Relaxed structures: Fm-3m BaO(100) on Pm-3m KZnF3(100)

1 cell of BaO(100) on 1 of KZnF3(100), with [01-1] along [010]; the film is strained by +3.4% and +3.4% in the plane and −1.9% along its normal. The learned potential PET-MAD placed the film on the substrate, for up to three pairs of terminations. DFT then relaxed up to 6 Å on each side of the interface, with the rest of the substrate held and the rest of the film rigid, and the same atoms of each slab alone.

The interface (7 Ba, 15 F, 5 K, 7 O and 5 Zn atoms), relaxed in r2SCAN+rVV10:
39
Lattice="4.0344 0 0 0 4.0344 0 0 0 50.4" pbc="T T F"
F 2.012 2.016 7.087
K 4.032 4.032 7.256
F 2.014 0 9.124
Zn 2.014 2.017 9.08
F 4.032 2.014 9.123
F 2.016 2.016 11.11
K 4.033 4.03 11.146
F 2.017 0 13.126
F 0 2.017 13.126
Zn 2.017 2.017 13.126
K 0 0 15.143
F 2.017 2.017 15.143
F 2.017 0 17.16
F 0 2.017 17.16
Zn 2.017 2.017 17.16
K 0 0 19.177
F 2.017 2.017 19.177
F 0.001 2.017 21.175
Zn 2.018 2.017 21.196
F 2.018 4.034 21.176
K 0.002 4.032 23.11
F 2.018 2.018 23.205
F 2.02 0.001 25.099
F 0.002 2.015 25.099
Zn 2.02 2.017 25.283
Ba 0.005 4.031 27.101
O 2.018 2.02 27.249
Ba 2.028 2.013 29.834
O 4.033 4.032 29.795
O 2.027 2.014 32.527
Ba 0.009 4.032 32.527
Ba 2.027 2.014 35.233
O 0.009 4.032 35.233
O 2.027 2.014 37.94
Ba 0.009 4.032 37.94
Ba 2.031 2.019 40.664
O 4.026 4.033 40.72
O 2.015 2.001 43.209
Ba 0.006 4.031 43.32

The strained slab of Fm-3m BaO(100) alone (7 Ba and 7 O atoms), relaxed in r2SCAN+rVV10:
14
Lattice="4.0344 0 0 0 4.0344 0 0 0 30.24" pbc="T T F"
Ba 0.064 4.031 7.056
O 1.79 2.009 7.171
O 4.033 4.03 9.647
Ba 2.069 2.013 9.707
O 2.03 2.014 12.42
Ba 0.013 4.031 12.42
Ba 2.03 2.014 15.126
O 0.013 4.031 15.126
O 2.03 2.014 17.833
Ba 0.013 4.031 17.833
Ba 2.034 2.018 20.557
O 4.03 4.032 20.613
O 2.019 2.001 23.101
Ba 0.009 4.03 23.212

The interface (7 Ba, 15 F, 5 K, 7 O and 5 Zn atoms), relaxed in r2SCAN+rVV10:
39
Lattice="4.0344 0 0 0 4.0344 0 0 0 50.4" pbc="T T F"
Zn 2.01 2.018 6.744
F 4.028 2.02 6.678
F 2.008 4.033 6.676
F 2.013 2.017 8.731
K 4.029 4.034 8.663
F 2.013 0.002 10.742
Zn 2.013 2.019 10.745
F 4.03 2.017 10.74
K 0 0 12.756
F 2.017 2.017 12.756
F 2.017 0 14.773
F 0 2.017 14.773
Zn 2.017 2.017 14.773
K 0 0 16.79
F 2.017 2.017 16.79
F 2.017 0 18.807
F 0 2.017 18.807
Zn 2.017 2.017 18.807
F 2.019 2.017 20.821
K 0.003 4.033 20.806
F 0.004 2.013 22.817
Zn 2.021 2.016 22.843
F 2.022 4.033 22.817
K 0.008 4.028 24.741
F 2.021 2.02 24.849
Ba 2.039 1.935 27.538
O 0.003 0.081 27.565
O 2.023 1.994 30.184
Ba 0.026 3.965 30.203
Ba 2.038 1.969 32.912
O 0.021 3.986 32.912
O 2.038 1.969 35.619
Ba 0.021 3.986 35.619
Ba 2.038 1.969 38.325
O 0.021 3.986 38.325
Ba 0.025 3.991 41.05
O 2.02 1.971 41.106
O 0.009 3.973 43.594
Ba 2.034 1.968 43.705
